Relaxed surfaces of Au3Sn3Li5Na (P3m1)

Miller indices refer to the conventional cell with roughly a = 4.6 Å, c = 23.1 Å. A slab's termination, or an adsorbate's site, needn't be the most stable one. Unless it was free, the lattice is the bulk crystal's, which may come from another functional.

A (0001) slab (6 Au, 10 Li, 2 Na and 6 Sn atoms), relaxed in r2SCAN+rVV10 with the first 14 atoms held:
24
Lattice="4.6046 0 0 -2.3023 3.9877 0 0 0 36.753" pbc="T T F"
Au 0 2.658 12.305
Sn 2.302 1.329 13.238
Li 0 0 14.177
Li 0 2.658 15.085
Au 2.302 1.329 16.029
Sn 0 0 16.951
Li 0 2.658 17.864
Li 2.302 1.329 18.798
Au 0 0 19.744
Sn 0 2.658 20.662
Li 2.302 1.329 21.562
Li 0 0 22.498
Au 0 2.658 23.454
Sn 2.302 1.329 24.372
Na 2.302 1.329 7.373
Au 0 0 8.937
Sn 0 2.658 9.382
Li 2.302 1.329 10.423
Li 0 0 11.53
Li 0 0 25.244
Li 0 2.658 26.317
Au 2.302 1.329 27.177
Sn 0 0 28.013
Na 0 2.658 29.576

A (11-20) slab (30 Au, 50 Li, 10 Na and 30 Sn atoms), relaxed in r2SCAN+rVV10:
120
Lattice="7.9753 0 0 0 22.974 0 0 0 24.0291" pbc="T T F"
Na 1.356 21.472 5.128
Na 4.972 21.288 7.087
Sn 2.524 0.563 7.151
Sn 0.055 19.564 7.211
Sn 7.962 8.132 7.331
Sn 2.596 11.941 7.281
Sn 5.293 15.683 7.315
Li 5.154 1.551 7.447
Sn 5.29 4.336 7.352
Li 7.855 16.786 7.444
Li 0.128 2.352 7.525
Li 7.841 5.388 7.477
Li 2.514 9.193 7.482
Li 5.143 12.924 7.498
Li 2.812 17.59 7.478
Au 7.941 22.426 7.547
Li 2.827 6.121 7.556
Li 5.486 9.888 7.563
Li 0.114 13.683 7.559
Au 2.851 3.204 7.741
Au 5.605 18.347 7.724
Au 5.541 7.008 7.804
Au 0.196 10.801 7.8
Au 2.853 14.596 7.778
Au 4.016 0.04 9.54
Na 1.584 21.428 9.529
Au 3.927 10.978 9.628
Au 1.215 18.433 9.627
Sn 3.885 19.311 9.618
Sn 6.721 0.68 9.68
Li 1.513 1.51 9.699
Au 6.714 3.478 9.68
Sn 1.376 4.398 9.695
Au 1.344 7.206 9.676
Sn 3.981 8.164 9.696
Sn 6.594 11.897 9.709
Li 1.364 12.752 9.74
Au 6.543 14.697 9.689
Sn 1.226 15.633 9.678
Li 3.949 16.479 9.716
Na 6.615 20.591 9.667
Li 4.09 5.341 9.765
Li 6.721 9.025 9.759
Li 4.143 2.62 9.92
Li 6.767 6.215 9.95
Li 1.394 9.949 9.934
Li 3.994 13.698 9.932
Li 6.606 17.451 9.939
Sn 2.753 0.624 12.015
Li 5.439 1.523 12.015
Li 0.103 2.538 12.015
Au 2.686 3.486 12.015
Sn 5.428 4.396 12.015
Li 0.169 5.259 12.015
Li 2.712 6.256 12.015
Au 5.294 7.264 12.015
Sn 0.06 8.1 12.015
Li 2.763 9.003 12.015
Li 5.313 10.019 12.015
Au 7.916 10.961 12.015
Sn 2.676 11.855 12.015
Li 5.385 12.77 12.015
Li 7.95 13.697 12.015
Au 2.529 14.714 12.015
Sn 5.26 15.625 12.015
Li 0.021 16.394 12.015
Li 2.558 17.509 12.015
Au 5.124 18.486 12.015
Sn 7.881 19.211 12.015
Na 2.559 20.512 12.015
Na 5.266 21.585 12.015
Au 0.063 22.832 12.015
Li 4.143 2.62 14.109
Li 6.767 6.215 14.08
Li 1.394 9.949 14.095
Li 3.994 13.698 14.097
Li 6.606 17.451 14.09
Sn 6.721 0.68 14.349
Li 1.513 1.51 14.33
Au 6.714 3.478 14.349
Sn 1.376 4.398 14.335
Li 4.09 5.341 14.264
Sn 3.981 8.164 14.333
Li 6.721 9.025 14.27
Sn 6.594 11.897 14.321
Li 1.364 12.752 14.289
Au 6.543 14.697 14.34
Li 3.949 16.479 14.313
Au 1.344 7.206 14.353
Au 3.927 10.978 14.401
Sn 1.226 15.633 14.351
Au 1.215 18.433 14.403
Sn 3.885 19.311 14.411
Na 6.615 20.591 14.362
Au 4.016 0.04 14.489
Na 1.584 21.428 14.5
Au 5.541 7.008 16.225
Au 0.196 10.801 16.23
Au 2.851 3.204 16.288
Au 2.853 14.596 16.251
Au 5.605 18.347 16.305
Li 0.128 2.352 16.504
Li 2.827 6.121 16.473
Li 2.514 9.193 16.547
Li 5.486 9.888 16.466
Li 5.143 12.924 16.531
Li 0.114 13.683 16.47
Au 7.941 22.426 16.483
Li 5.154 1.551 16.583
Li 7.841 5.388 16.552
Li 7.855 16.786 16.585
Li 2.812 17.59 16.551
Sn 5.29 4.336 16.677
Sn 7.962 8.132 16.698
Sn 2.596 11.941 16.749
Sn 5.293 15.683 16.714
Sn 0.055 19.564 16.818
Sn 2.524 0.563 16.878
Na 4.972 21.288 16.942
Na 1.356 21.472 18.902

A (01-12) slab (18 Au, 30 Li, 6 Na and 18 Sn atoms), relaxed in r2SCAN+rVV10 with the first 26 atoms held:
72
Lattice="4.6046 0 0 0 24.3189 0 0 0 25.3706" pbc="T T F"
Li 0 18.124 10.426
Li 2.302 3.801 11.177
Li 0 7.673 11.24
Na 0 23.87 11.246
Li 2.302 11.617 11.278
Li 0 15.548 11.32
Li 2.302 19.536 11.343
Au 2.302 1.277 12.054
Au 0 5.047 12.152
Au 2.302 9.001 12.186
Au 0 12.947 12.224
Au 2.302 16.887 12.263
Au 0 20.847 12.295
Sn 0 2.393 13.073
Sn 2.302 6.365 13.101
Sn 0 10.308 13.139
Sn 2.302 14.249 13.178
Sn 0 18.19 13.217
Sn 2.302 22.054 13.283
Li 2.302 3.703 14.025
Li 0 7.687 14.049
Li 2.302 11.607 14.096
Li 0 15.535 14.139
Na 0 23.758 14.099
Li 2.302 19.431 14.193
Li 0 5.109 14.944
Na 2.302 22.242 7.133
Li 0 2.15 7.615
Li 2.302 6.208 7.699
Li 0 10.245 7.737
Li 2.302 14.233 7.772
Li 0 18.194 7.784
Au 0 23.687 8.507
Au 2.302 3.499 8.669
Au 0 7.558 8.717
Au 2.302 11.574 8.747
Au 2.302 19.518 8.744
Au 0 15.555 8.794
Sn 2.302 0.813 9.005
Sn 0 20.885 9.103
Sn 0 4.889 9.183
Sn 2.302 8.918 9.222
Sn 0 12.899 9.26
Sn 2.302 16.878 9.305
Li 0 2.25 10.259
Li 2.302 6.31 10.301
Li 0 10.26 10.35
Na 2.302 22.339 10.294
Li 2.302 14.225 10.386
Li 2.302 9.01 14.976
Li 0 12.964 15.02
Na 2.302 0.913 15.099
Li 2.302 16.901 15.056
Li 0 20.945 15.083
Au 2.302 6.397 15.934
Au 0 2.487 15.997
Au 0 10.354 15.965
Au 2.302 14.317 16.016
Au 0 18.326 16.059
Au 2.302 22.401 16.164
Sn 2.302 3.759 16.796
Sn 0 7.703 16.773
Sn 2.302 11.662 16.816
Sn 0 15.657 16.858
Sn 2.302 19.719 16.87
Sn 0 23.825 17.041
Li 0 5.051 17.727
Li 2.302 9.002 17.745
Li 0 12.987 17.769
Li 2.302 17.014 17.785
Li 0 21.106 17.833
Na 2.302 1.075 18.398

A (11-21) slab (30 Au, 50 Li, 10 Na and 30 Sn atoms), relaxed in r2SCAN+rVV10 with the first 44 atoms held:
120
Lattice="7.9753 0 0 3.9877 23.0891 0 0 0 26.1702" pbc="T T F"
Sn 6.646 11.106 11.022
Li 9.305 12.001 11.112
Li 3.988 12.933 11.205
Au 6.646 13.884 11.301
Sn 9.305 14.798 11.392
Li 3.988 15.645 11.477
Li 6.646 16.674 11.58
Au 9.305 17.596 11.673
Sn 3.988 18.408 11.754
Na 6.646 19.744 11.888
Na 9.305 20.779 11.992
Au 3.988 22.138 12.128
Sn 6.646 22.854 12.2
Li 5.317 0.687 12.292
Li 7.975 1.708 12.394
Au 2.658 2.561 12.48
Sn 5.317 3.49 12.573
Li 7.975 4.424 12.666
Li 2.658 5.327 12.757
Au 5.317 6.266 12.851
Sn 7.975 7.184 12.943
Li 2.658 8.093 13.034
Li 5.317 9.022 13.127
Au 7.975 9.963 13.222
Sn 2.658 10.876 13.313
Li 5.317 11.772 13.403
Li 7.975 12.703 13.496
Au 2.658 13.655 13.591
Sn 5.317 14.568 13.683
Li 7.975 15.416 13.768
Li 10.634 16.444 13.871
Au 5.317 17.366 13.963
Sn 7.975 18.178 14.045
Na 10.634 19.514 14.179
Na 5.317 20.55 14.282
Au 7.975 21.908 14.419
Sn 10.634 22.625 14.49
Li 1.329 0.457 14.583
Li 3.988 1.479 14.685
Au 6.646 2.331 14.771
Sn 1.329 3.26 14.864
Li 3.988 4.194 14.957
Li 6.646 5.097 15.048
Au 1.329 6.037 15.142
Na 6.114 19.931 7.088
Sn 2.689 0.047 7.346
Na 9.57 21.024 7.428
Li 5.231 1.138 7.659
Au 4.107 22.631 7.788
Li 8.069 2.152 7.892
Sn 5.267 3.879 7.918
Au 2.824 2.671 8.211
Li 7.794 4.99 8.164
Li 2.779 5.594 8.294
Sn 7.915 7.684 8.267
Li 2.515 8.661 8.487
Au 5.482 6.506 8.639
Sn 2.66 11.436 8.623
Li 5.454 9.38 8.687
Li 5.244 12.392 8.812
Au 8.205 10.286 8.967
Li 8.141 13.167 9.027
Sn 5.39 15.165 9.011
Li 7.99 16.233 9.169
Au 2.9 14.085 9.277
Li 10.899 17.086 9.36
Sn 8.183 19.036 9.405
Au 5.681 17.832 9.572
Na 4.824 20.706 9.746
Au 7.745 21.991 9.713
Li 1.369 0.736 9.94
Sn 10.458 22.972 9.911
Li 4.017 1.659 10.231
Au 6.565 2.697 10.175
Sn 1.268 3.653 10.271
Li 3.987 4.526 10.393
Au 1.26 6.46 10.498
Li 6.674 5.433 10.648
Sn 3.916 7.409 10.663
Li 6.658 8.244 10.765
Au 3.953 10.223 10.88
Li 9.353 9.18 10.995
Sn 3.971 6.987 15.245
Li 9.383 8.765 15.236
Li 6.714 7.877 15.311
Au 3.952 9.778 15.588
Sn 6.617 10.708 15.599
Li 4.063 12.531 15.625
Li 9.381 11.512 15.677
Au 6.631 13.507 15.943
Sn 9.307 14.374 15.948
Li 6.809 16.362 16.029
Li 4.072 15.419 16.063
Au 9.456 17.138 16.217
Sn 4.078 18.271 16.513
Na 8.668 20.059 16.531
Au 3.848 21.203 16.616
Au 2.719 1.914 16.784
Li 5.12 0.083 16.908
Li 7.973 0.952 16.871
Sn 6.411 22.322 16.893
Au 5.442 5.646 17.132
Sn 5.216 2.914 17.22
Li 2.737 4.749 17.222
Li 7.807 3.914 17.318
Au 8.16 9.375 17.41
Sn 7.936 6.669 17.603
Li 2.502 7.723 17.597
Li 5.462 8.468 17.573
Au 2.841 13.141 17.813
Li 5.166 11.441 17.95
Li 8.108 12.148 17.917
Sn 2.612 10.442 18.03
Au 5.647 16.839 18.227
Sn 5.291 14.166 18.363
Li 7.907 15.012 18.351
Li 2.856 16.064 18.398
Sn 8.198 17.718 18.624
Na 5.995 19.901 18.725
Na 10.503 19.762 19.046

A (11-21) slab (30 Au, 50 Li, 10 Na and 30 Sn atoms), relaxed in r2SCAN+rVV10 with the first 43 atoms held:
120
Lattice="7.9753 0 0 3.9877 23.0891 0 0 0 26.1825" pbc="T T F"
Li 6.646 5.556 11.066
Au 1.329 6.496 11.16
Sn 3.988 7.414 11.252
Li 6.646 8.322 11.343
Li 9.305 9.251 11.436
Au 3.988 10.193 11.53
Sn 6.646 11.106 11.622
Li 9.305 12.001 11.711
Li 3.988 12.933 11.805
Au 6.646 13.884 11.9
Sn 9.305 14.798 11.992
Li 3.988 15.645 12.077
Li 6.646 16.674 12.18
Au 9.305 17.596 12.272
Sn 3.988 18.408 12.353
Na 6.646 19.744 12.487
Na 9.305 20.779 12.591
Au 3.988 22.138 12.727
Sn 6.646 22.854 12.799
Li 5.317 0.687 12.891
Li 7.975 1.708 12.994
Au 2.658 2.561 13.079
Sn 5.317 3.49 13.172
Li 7.975 4.424 13.266
Li 2.658 5.327 13.356
Au 5.317 6.266 13.45
Sn 7.975 7.184 13.542
Li 2.658 8.093 13.634
Li 5.317 9.022 13.727
Au 7.975 9.963 13.821
Sn 2.658 10.876 13.912
Li 5.317 11.772 14.002
Li 7.975 12.703 14.096
Au 2.658 13.655 14.191
Sn 5.317 14.568 14.282
Li 7.975 15.416 14.367
Li 10.634 16.444 14.47
Au 5.317 17.366 14.563
Sn 7.975 18.178 14.644
Na 10.634 19.514 14.778
Na 5.317 20.55 14.882
Au 7.975 21.908 15.018
Sn 10.634 22.625 15.09
Na 5.342 21.306 5.769
Sn 9.11 15.35 7.616
Li 3.849 16.236 7.614
Li 6.81 17.373 7.715
Sn 4.119 19.15 7.653
Na 8.977 20.997 7.705
Sn 2.489 0.145 7.953
Au 9.659 17.967 7.972
Li 5.091 1.134 8.349
Au 3.942 22.069 8.261
Li 8.039 1.869 8.495
Sn 5.198 3.908 8.493
Li 7.786 4.895 8.611
Au 2.755 2.731 8.795
Li 2.741 5.644 8.894
Sn 7.945 7.653 8.867
Li 2.542 8.67 9.002
Au 5.461 6.551 9.121
Li 5.463 9.394 9.252
Sn 2.661 11.435 9.26
Li 5.227 12.33 9.381
Au 8.17 10.303 9.506
Li 8.107 13.186 9.505
Au 2.715 14.179 9.573
Sn 5.372 15.073 9.695
Au 5.306 17.839 9.942
Li 7.935 16.006 10.023
Sn 7.989 18.741 9.992
Li 10.691 16.879 10.075
Na 5.618 20.838 10.073
Na 10.689 20.036 10.172
Au 7.944 22.506 10.298
Sn 6.651 0.019 10.472
Li 1.434 0.814 10.563
Au 6.61 2.813 10.73
Li 4.06 1.939 10.878
Sn 1.272 3.715 10.869
Li 3.982 4.619 10.998
Li 4.068 1.455 15.097
Li 1.415 0.433 15.166
Au 6.628 2.321 15.405
Sn 1.294 3.251 15.462
Li 4.015 4.157 15.521
Li 6.699 5.063 15.461
Au 1.286 6.023 15.789
Sn 3.946 6.959 15.818
Li 9.38 8.733 15.828
Li 6.674 7.843 15.917
Au 3.97 9.735 16.108
Li 4.054 12.489 16.112
Sn 6.61 10.667 16.274
Li 9.428 11.44 16.299
Au 6.649 13.429 16.406
Sn 9.205 14.447 16.621
Au 9.623 17.141 16.611
Li 6.778 16.368 16.722
Li 3.972 15.279 17.016
Sn 4.125 18.218 17.07
Au 3.898 21.16 17.103
Au 2.78 1.841 17.283
Li 5.098 0.165 17.404
Li 8.037 0.953 17.43
Na 8.913 19.997 17.353
Sn 6.475 22.222 17.508
Au 5.481 5.664 17.647
Sn 5.221 2.943 17.808
Li 7.779 3.998 17.815
Li 2.762 4.702 17.779
Au 8.322 9.435 18.038
Sn 7.923 6.729 18.223
Li 2.539 7.653 18.196
Li 5.483 8.623 18.233
Au 2.716 12.928 18.228
Li 5.176 11.98 18.451
Li 8.168 12.193 18.468
Sn 2.871 10.311 18.706
Na 5.349 19.952 19.36

A (11-22) slab (30 Au, 50 Li, 10 Na and 30 Sn atoms), relaxed in r2SCAN+rVV10 with the first 49 atoms held:
120
Lattice="7.9753 0 0 0 23.4309 0 0 0 27.6276" pbc="T T F"
Li 1.329 9.342 11.637
Na 5.317 21.155 11.656
Au 3.988 10.27 11.823
Au 0 22.494 11.925
Sn 6.646 11.17 12.003
Sn 2.658 23.2 12.066
Li 5.317 0.677 12.248
Li 1.329 12.052 12.18
Li 3.988 12.97 12.364
Li 0 1.683 12.45
Au 2.658 2.523 12.618
Au 6.646 13.908 12.552
Sn 1.329 14.808 12.732
Sn 5.317 3.439 12.802
Li 3.988 15.643 12.9
Li 0 4.359 12.986
Li 6.646 16.657 13.103
Li 2.658 5.249 13.165
Au 1.329 17.565 13.285
Au 5.317 6.175 13.35
Sn 3.988 18.366 13.445
Sn 0 7.079 13.532
Li 2.658 7.975 13.711
Na 6.646 19.682 13.709
Li 5.317 8.89 13.894
Na 1.329 20.702 13.914
Au 0 9.818 14.08
Au 3.988 22.041 14.182
Sn 2.658 10.717 14.261
Sn 6.646 22.747 14.324
Li 5.317 11.6 14.438
Li 1.329 0.224 14.506
Li 0 12.518 14.622
Li 3.988 1.231 14.707
Au 2.658 13.456 14.809
Au 6.646 2.071 14.876
Sn 5.317 14.356 14.99
Sn 1.329 2.986 15.059
Li 3.988 3.907 15.244
Li 0 15.191 15.157
Li 6.646 4.797 15.422
Li 2.658 16.204 15.36
Au 5.317 17.113 15.542
Au 1.329 5.722 15.608
Sn 0 17.913 15.703
Sn 3.988 6.627 15.789
Li 6.646 7.522 15.968
Na 2.658 19.229 15.967
Li 1.329 8.438 16.152
Sn 2.519 0.543 7.193
Na 5.169 21.856 7.295
Au 7.881 0.136 7.587
Li 5.133 1.564 7.713
Li 0.058 2.654 7.983
Sn 5.246 4.291 8.222
Au 2.808 3.024 8.372
Li 7.763 5.38 8.61
Li 2.754 5.907 8.726
Sn 7.871 8.048 8.896
Li 2.495 8.933 9.12
Na 0.938 21.408 9.105
Au 5.45 6.834 9.177
Li 5.416 9.679 9.505
Au 3.689 23.072 9.533
Sn 2.663 11.651 9.656
Sn 6.457 0.153 9.838
Au 0.163 10.585 9.809
Li 1.294 1.039 9.928
Li 5.245 12.619 9.897
Li 0.149 13.367 10.207
Au 6.616 2.946 10.346
Li 4.05 2.092 10.379
Sn 5.332 15.346 10.374
Sn 1.294 3.868 10.535
Au 2.857 14.216 10.547
Li 7.906 16.291 10.641
Li 4.004 4.772 10.761
Li 2.815 16.985 10.947
Au 1.244 6.636 11.009
Na 2.864 20.065 11.026
Li 6.675 5.59 11.09
Sn 0.057 19.03 11.113
Au 5.539 17.942 11.239
Sn 3.897 7.54 11.28
Li 6.639 8.348 11.468
Au 0.104 21.462 16.271
Au 3.927 9.364 16.433
Sn 6.599 10.315 16.514
Li 1.382 11.108 16.693
Li 4.055 12.071 16.712
Li 5.248 23.204 16.748
Na 5.583 20.007 16.817
Sn 2.658 22.232 16.769
Li 0.096 0.643 16.861
Au 2.772 1.513 16.857
Au 6.603 13.06 17.126
Sn 1.304 13.892 17.235
Sn 5.269 2.478 17.399
Li 4.06 14.763 17.437
Li 6.701 15.846 17.399
Li 7.857 3.478 17.556
Li 2.769 4.247 17.555
Au 5.468 5.181 17.569
Au 1.371 16.603 17.78
Sn 3.987 17.54 18.03
Sn 7.943 6.158 18.143
Li 2.541 7.124 18.244
Li 5.439 7.895 18.292
Au 0.112 8.871 18.284
Na 1.265 19.96 18.683
Sn 2.587 9.79 18.933
Li 5.173 10.727 18.937
Li 0.1 11.609 19.024
Au 2.858 12.485 18.95
Li 7.846 14.612 19.584
Sn 5.323 13.36 19.671
Li 2.859 15.301 19.722
Au 5.532 16.017 19.663
Sn 7.796 17.487 19.806
Na 5.189 18.953 20.545

A (11-22) slab (30 Au, 50 Li, 10 Na and 30 Sn atoms), relaxed in r2SCAN+rVV10 with the first 44 atoms held:
120
Lattice="7.9753 0 0 0 23.4309 0 0 0 25.9404" pbc="T T F"
Li 6.646 16.657 10.947
Li 2.658 5.249 11.009
Au 1.329 17.565 11.129
Au 5.317 6.175 11.195
Sn 3.988 18.366 11.29
Sn 0 7.079 11.376
Li 2.658 7.975 11.555
Na 6.646 19.682 11.554
Li 5.317 8.89 11.739
Na 1.329 20.702 11.758
Au 0 9.818 11.925
Au 3.988 22.041 12.027
Sn 2.658 10.717 12.105
Sn 6.646 22.747 12.168
Li 5.317 11.6 12.282
Li 1.329 0.224 12.35
Li 0 12.518 12.466
Li 3.988 1.231 12.552
Au 6.646 2.071 12.72
Au 2.658 13.456 12.654
Sn 5.317 14.356 12.834
Sn 1.329 2.986 12.904
Li 0 15.191 13.002
Li 3.988 3.907 13.088
Li 2.658 16.204 13.205
Li 6.646 4.797 13.266
Au 5.317 17.113 13.387
Au 1.329 5.722 13.452
Sn 0 17.913 13.547
Sn 3.988 6.627 13.633
Li 6.646 7.522 13.813
Na 2.658 19.229 13.811
Li 1.329 8.438 13.996
Na 5.317 20.25 14.016
Au 3.988 9.365 14.182
Au 0 21.589 14.284
Sn 6.646 10.265 14.362
Sn 2.658 22.295 14.425
Li 1.329 11.147 14.539
Li 5.317 23.203 14.607
Li 3.988 12.066 14.723
Li 0 0.778 14.809
Au 6.646 13.003 14.911
Au 2.658 1.619 14.978
Na 1.317 21.445 7.116
Sn 2.726 11.552 7.44
Sn 6.627 0.142 7.455
Li 5.317 12.392 7.726
Li 1.257 1.173 7.793
Au 4.009 23.136 7.755
Au 0.207 10.956 7.91
Li 4.095 2.217 8.124
Li 0.149 13.594 8.057
Sn 5.389 15.265 8.198
Sn 1.305 3.888 8.316
Li 3.827 5.02 8.436
Au 2.916 14.125 8.434
Au 6.842 2.673 8.522
Li 7.917 16.504 8.471
Li 2.885 17.196 8.786
Li 6.791 5.561 8.876
Li 6.651 8.593 9.029
Sn 0.147 19.209 9.027
Sn 4.032 7.629 9.077
Au 5.635 17.868 9.094
Na 4.974 20.798 9.132
Au 1.528 6.481 9.199
Li 1.502 9.257 9.492
Au 3.963 10.313 9.64
Au 7.726 22.087 9.61
Sn 2.45 23.062 9.91
Sn 6.569 11.218 9.982
Li 5.292 0.51 10.062
Li 1.432 12.069 10.052
Li 7.972 1.36 10.388
Au 2.548 2.431 10.448
Li 4.081 12.91 10.353
Au 6.628 13.964 10.408
Sn 1.313 14.859 10.544
Sn 5.226 3.421 10.61
Li 4.043 15.606 10.705
Li 7.957 4.206 10.837
Sn 1.315 13.94 15.105
Sn 5.305 2.559 15.172
Li 0.054 3.461 15.346
Li 2.743 4.3 15.335
Li 4.044 14.748 15.27
Li 6.711 15.743 15.287
Au 5.284 5.271 15.7
Au 1.282 16.675 15.738
Sn 3.949 17.48 15.867
Sn 7.902 6.188 15.958
Li 2.64 7.002 15.954
Li 5.226 8.005 16.074
Na 6.652 18.837 16.165
Au 7.955 8.906 16.355
Au 4.124 21.134 16.424
Na 1.533 19.701 16.532
Sn 2.612 9.791 16.679
Li 0.117 11.59 16.914
Au 2.847 12.525 16.87
Sn 6.672 21.872 16.943
Li 1.311 22.865 16.88
Li 4.139 0.318 17.02
Au 6.84 1.19 16.988
Li 5.29 10.693 16.954
Sn 5.349 13.462 17.447
Sn 1.375 2.152 17.514
Li 7.925 14.523 17.55
Li 3.946 3.221 17.639
Au 1.71 4.876 17.59
Au 5.674 16.178 17.586
Li 6.872 4.006 17.717
Li 2.873 15.36 17.677
Sn 4.138 5.97 18.172
Li 6.563 7.305 18.285
Li 1.694 7.624 18.289
Sn 0.165 17.192 18.27
Na 4.551 18.953 18.57
Na 7.957 20.227 19.382

A (11-23) slab (30 Au, 50 Li, 10 Na and 30 Sn atoms), relaxed in r2SCAN+rVV10 with the first 56 atoms held:
120
Lattice="7.9753 0 0 3.9877 23.9898 0 0 0 28.375" pbc="T T F"
Au 1.329 6.252 11.703
Au 3.988 22.632 11.82
Sn 5.317 14.905 11.9
Sn 3.988 7.135 11.969
Sn 6.646 23.322 12.027
Li 7.975 15.721 12.146
Li 6.646 8.01 12.232
Li 5.317 0.219 12.293
Li 10.634 16.711 12.443
Li 9.305 8.904 12.5
Li 7.975 1.202 12.589
Au 5.317 17.598 12.71
Au 2.658 2.023 12.836
Au 3.988 9.81 12.773
Sn 7.975 18.38 12.945
Sn 6.646 10.689 13.037
Sn 5.317 2.917 13.105
Li 9.305 11.551 13.296
Na 10.634 19.665 13.332
Li 7.975 3.816 13.375
Li 2.658 4.685 13.636
Li 3.988 12.447 13.566
Na 5.317 20.662 13.631
Au 6.646 13.363 13.841
Au 5.317 5.589 13.908
Au 7.975 21.97 14.024
Sn 9.305 14.242 14.105
Sn 7.975 6.473 14.174
Sn 10.634 22.659 14.232
Li 2.658 7.347 14.436
Li 3.988 15.058 14.351
Li 5.317 23.546 14.498
Li 6.646 16.048 14.648
Li 5.317 8.241 14.705
Li 3.988 0.539 14.794
Au 9.305 16.935 14.915
Au 6.646 1.36 15.041
Au 7.975 9.147 14.978
Sn 3.988 17.717 15.15
Sn 2.658 10.026 15.242
Sn 1.329 2.254 15.309
Li 5.317 10.888 15.501
Na 6.646 19.002 15.536
Li 3.988 3.153 15.58
Li 6.646 4.022 15.841
Li 7.975 11.784 15.77
Na 9.305 19.999 15.836
Au 2.658 12.7 16.046
Au 1.329 4.926 16.113
Au 3.988 21.307 16.229
Sn 5.317 13.579 16.31
Sn 3.988 5.81 16.378
Sn 6.646 21.996 16.436
Li 6.646 6.684 16.641
Li 7.975 14.395 16.555
Li 9.305 22.883 16.703
Na 9.186 22.464 7.138
Sn 2.544 0.556 7.224
Au 7.923 0.099 7.592
Li 5.129 1.539 7.823
Li 8.021 2.564 8.243
Au 2.801 2.91 8.643
Sn 5.238 4.186 8.602
Na 4.942 21.768 8.918
Li 7.77 5.213 9.083
Li 2.765 5.764 9.291
Au 7.715 23.475 9.492
Sn 7.917 7.827 9.68
Sn 6.499 0.006 9.838
Au 5.488 6.613 9.781
Li 1.338 0.8 10.003
Li 2.52 8.714 10
Li 6.535 17.346 10.336
Li 5.43 9.415 10.37
Sn 4.104 18.991 10.525
Li 4.071 1.834 10.565
Au 6.636 2.717 10.636
Sn 2.635 11.379 10.714
Au 8.122 10.281 10.795
Au 9.499 18.413 10.796
Sn 1.321 3.568 10.889
Na 6.8 20.379 10.878
Li 5.208 12.275 11.011
Na 9.531 21.323 10.997
Li 4.038 4.451 11.196
Li 8.119 12.975 11.419
Li 6.719 5.274 11.618
Au 2.813 13.826 11.874
Li 1.37 7.555 16.707
Li 2.746 15.43 16.663
Li 4.106 23.827 16.922
Au 2.828 0.669 16.963
Au 5.31 16.314 17.135
Au 3.941 8.465 17.208
Sn 6.601 9.404 17.506
Sn 7.991 17.088 17.453
Sn 5.308 1.583 17.601
Li 9.382 10.104 17.647
Li 4.029 11.074 17.781
Li 7.888 2.597 17.864
Li 2.807 3.339 17.934
Au 5.526 4.28 18.034
Na 10.825 18.285 18.185
Au 6.541 12.042 18.298
Sn 9.157 12.821 18.484
Li 3.747 13.619 18.517
Na 6.052 19.433 18.554
Sn 8 5.208 18.678
Li 6.71 14.797 18.842
Li 2.595 6.221 18.856
Au 9.588 15.486 18.941
Au 8.31 7.895 19.028
Li 5.53 7.038 19.068
Sn 2.806 8.815 19.81
Sn 4.267 15.954 19.773
Li 8.318 10.486 20.025
Li 5.291 10.202 20.11
Au 3.024 11.53 20.089
Sn 5.305 13.074 20.697
Li 8.165 13.557 21.006
